Relaxed surfaces of Fe2O3 (Cmc21)

Miller indices refer to the conventional cell with roughly a = 9.7 Å, b = 6.1 Å, c = 5.4 Å. A slab's termination, or an adsorbate's site, needn't be the most stable one. Unless it was free, the lattice is the bulk crystal's, which may come from another functional.

A (110) slab (12 Fe and 18 O atoms), relaxed in r2SCAN:
30
Lattice="5.251 0 0 0 5.8423 0 0 0 27.9268" pbc="T T F"
O 0.113 3.94 7.614
O 3.898 1.2 7.787
Fe 4.444 5.447 8.309
Fe 4.226 2.547 8.901
Fe 1.406 4.063 8.941
O 3.226 4.139 9.044
O 0.711 5.707 9.528
O 0.654 2.667 9.888
Fe 1.505 1.161 10.57
O 3.334 1.54 10.556
O 0.72 1.06 12.242
Fe 4.144 1.656 12.24
O 3.95 3.28 12.914
O 3.352 0.357 13.409
Fe 1.547 0.716 13.92
Fe 4.173 4.636 14.02
O 0.727 4.995 14.531
O 1.323 2.073 15.025
Fe 1.519 3.696 15.7
O 3.345 4.291 15.697
O 0.709 3.812 17.385
Fe 4.131 4.19 17.37
O 3.28 2.684 18.051
O 3.337 5.486 18.411
O 0.6 1.212 18.895
Fe 4.031 1.289 18.999
Fe 1.601 2.803 19.039
Fe 1.818 5.746 19.629
O 1.273 4.15 20.153
O 2.738 1.41 20.325

A (100) slab (12 Fe and 18 O atoms), relaxed in r2SCAN:
30
Lattice="5.251 0 0 0 5.9297 0 0 0 29.2422" pbc="T T F"
O 0.156 5.676 7.71
Fe 1.268 4.894 8.95
Fe 4.256 0.43 8.979
O 3.125 4.851 9.327
O 3.239 1.854 9.645
O 0.574 3.291 9.603
O 0.517 0.285 10.174
Fe 4.034 3.495 10.265
Fe 1.487 1.821 10.443
O 4.112 3.844 11.998
O 1.57 2.071 12.172
Fe 4.356 3.814 13.75
Fe 1.739 2.115 13.915
O 3.556 2.218 14.43
O 0.864 3.702 14.499
O 3.49 5.146 14.723
O 0.931 0.7 14.797
Fe 4.365 0.803 15.309
Fe 1.732 5.032 15.474
O 4.2 0.842 17.053
O 1.492 4.999 17.226
Fe 4.122 1.092 18.782
Fe 1.418 5.349 18.96
O 3.152 2.629 19.051
O 0.623 1.059 19.579
O 3.209 5.552 19.622
O 0.509 3.992 19.899
Fe 1.64 2.483 20.246
Fe 3.903 3.949 20.275
O 2.791 3.168 21.515
